Relaxed structures: Al0.1875Ga0.8125As0.875P0.125/In0.0625Al0.9375P on Al0.1875Ga0.8125P(110)

Each layer is strained to the substrate's lattice, and an alloy is one quasirandom cell.

Bulk Al0.1875Ga0.8125As0.875P0.125, strained in its (110) plane (3 Al, 14 As, 13 Ga and 2 P atoms), relaxed in r2SCAN+rVV10:
32
Lattice="7.6933 0 0 0 10.88 0 0 0 8.128" pbc="T T T"
Al 0.004 0.014 1.01
Ga 3.845 0.017 1.014
As 1.935 4.065 1.008
As 5.761 4.071 1.007
Ga 0.008 5.475 1.013
Ga 3.84 5.515 0.965
As 1.927 9.472 1.006
As 5.768 9.482 1.006
Ga 5.764 8.178 3.048
As 0.006 1.324 3.058
As 3.835 1.321 3.055
Ga 5.759 2.743 3.055
Al 1.928 2.757 3.051
As 0.014 6.79 3.055
As 3.833 6.781 3.056
Al 1.93 8.226 3.096
As 1.936 4.068 5.089
As 5.76 4.068 5.088
Ga 3.849 5.505 5.13
Ga 7.692 5.465 5.082
P 1.931 9.491 5.092
As 5.765 9.482 5.088
Ga 0.039 10.857 5.09
Ga 3.81 10.866 5.083
As 0.005 1.322 7.105
As 3.842 1.325 7.105
Ga 1.923 2.747 7.11
Ga 5.771 2.736 7.104
As 0.007 6.79 7.105
P 3.837 6.796 7.103
Ga 5.727 8.145 7.11
Ga 1.964 8.184 7.064

Bulk In0.0625Al0.9375P, strained in its (110) plane (In0.0625Al0.9375P), relaxed in r2SCAN+rVV10:
{"group": "Pmm2", "cell": {"a": 7.693, "b": 7.807, "c": 10.88}, "sites": [["Al", "1a", 0, 0, 0.4992], ["Al", "1a", 0, 0, 0.9995], ["Al", "1b", 0, 0.5, 0.4995], ["Al", "1c", 0.5, 0, 0.4993], ["Al", "1c", 0.5, 0, 0.9995], ["Al", "1d", 0.5, 0.5, 0.4998], ["Al", "1d", 0.5, 0.5, 0.9997], ["Al", "4i", 0.2517, 0.2479, 0.2517], ["Al", "4i", 0.2524, 0.2482, 0.7472], ["In", "1b", 0, 0.5, 0.9988], ["P", "2e", 0.25, 0, 0.1256], ["P", "2e", 0.2515, 0, 0.6234], ["P", "2f", 0.25, 0.5, 0.6255], ["P", "2f", 0.2623, 0.5, 0.1335], ["P", "2g", 0, 0.2373, 0.8675], ["P", "2g", 0, 0.25, 0.3757], ["P", "2h", 0.5, 0.2487, 0.3777], ["P", "2h", 0.5, 0.2501, 0.8756]]}

A superlattice of the two layers (36 Al, 28 As, 26 Ga, 2 In and 36 P atoms), relaxed in r2SCAN:
128
Lattice="7.6933 0 0 0 10.88 0 0 0 31.8692" pbc="T T T"
Al 0.002 0.068 0.993
Ga 3.846 0.054 0.96
As 1.923 4.064 0.988
As 5.769 4.065 1.008
Ga 0.001 5.504 0.971
Ga 3.844 5.505 0.991
As 1.917 9.505 1.008
As 5.777 9.51 0.984
As 3.832 1.341 3.027
Al 1.925 2.785 3.047
As 0.015 6.813 3.027
Ga 5.765 8.206 3.033
As 0.009 1.347 3.058
Ga 5.761 2.76 3.064
As 3.83 6.807 3.056
Al 1.927 8.258 3.095
Ga 3.809 0.01 5.066
As 1.937 4.095 5.085
As 5.758 4.093 5.089
Ga 3.85 5.533 5.129
Ga 7.691 5.49 5.064
P 1.932 9.511 5.095
As 5.764 9.502 5.081
Ga 0.04 10.876 5.08
As 0.006 1.347 7.09
As 3.841 1.348 7.097
Ga 1.923 2.772 7.108
Ga 5.77 2.76 7.106
As 0.005 6.809 7.097
P 3.838 6.819 7.102
Ga 1.962 8.203 7.066
Ga 5.727 8.17 7.11
Al 0.005 0.037 9.118
Ga 3.843 0.039 9.138
As 1.934 4.087 9.141
As 5.76 4.093 9.141
Ga 0.007 5.499 9.142
Ga 3.839 5.538 9.09
As 1.924 9.495 9.135
As 5.769 9.507 9.136
As 0.008 1.341 11.159
As 3.835 1.339 11.188
Al 1.928 2.776 11.186
Ga 5.76 2.76 11.188
As 0.015 6.815 11.187
As 3.833 6.818 11.169
Ga 5.767 8.208 11.187
Al 1.928 8.256 11.232
Ga 0.042 0 13.188
Ga 3.809 0.014 13.226
As 1.943 4.094 13.222
As 5.754 4.094 13.216
Ga 0 5.49 13.217
Ga 3.85 5.532 13.226
P 1.933 9.507 13.24
As 5.765 9.501 13.245
As 0.009 1.417 15.136
P 3.836 6.766 15.224
Ga 1.978 8.183 15.21
As 3.84 1.329 15.272
Ga 1.946 2.804 15.272
Ga 5.748 2.787 15.255
As 0.009 6.789 15.261
Ga 5.714 8.144 15.267
P 5.76 4.076 17.234
Al 3.844 5.448 17.21
P 2.024 9.396 17.229
In 0.001 10.842 17.247
P 1.934 4.076 17.253
Al 0.003 5.411 17.274
P 5.669 9.399 17.251
Al 3.845 10.838 17.286
P 3.848 1.336 19.206
Al 1.944 2.727 19.201
Al 5.75 2.733 19.192
P 3.848 6.745 19.193
P 0 6.771 19.208
Al 1.939 8.11 19.195
Al 5.756 8.112 19.21
P 7.692 1.424 19.28
P 1.934 4.073 21.14
P 5.76 4.073 21.136
Al 0.001 5.423 21.149
Al 3.847 5.421 21.136
P 1.923 9.493 21.127
P 5.772 9.494 21.137
Al 0 10.869 21.138
Al 3.847 10.862 21.148
P 0.001 1.414 23.002
P 3.847 1.331 23.095
Al 1.941 2.725 23.076
Al 5.753 2.725 23.074
P 3.847 6.749 23.078
P 0.001 6.773 23.092
Al 1.936 8.122 23.066
Al 5.758 8.121 23.07
P 1.923 4.053 25.036
P 5.771 4.052 25.037
Al 0 5.423 25.039
Al 3.847 5.419 25.042
P 2.019 9.404 25.036
P 5.674 9.405 25.037
Al 3.847 10.859 25.041
In 0 10.872 25.064
P 3.847 1.336 26.984
Al 1.942 2.732 27.001
Al 5.751 2.733 27.004
P 3.846 6.737 27.013
P 0 6.768 26.988
Al 1.938 8.113 26.999
Al 5.755 8.112 26.996
P 0 1.426 27.121
P 1.929 4.073 28.94
P 5.763 4.073 28.946
Al 0 5.423 28.936
P 1.923 9.496 28.922
P 5.77 9.497 28.914
Al 3.846 10.86 28.927
Al 3.846 5.425 28.971
Al -0.001 10.86 28.973
Al 1.923 2.693 30.846
Al 5.771 8.139 30.846
P 3.847 1.346 30.856
P 7.692 1.347 30.894
Al 5.768 2.696 30.858
P 3.846 6.799 30.888
P 7.692 6.79 30.863
Al 1.921 8.139 30.859
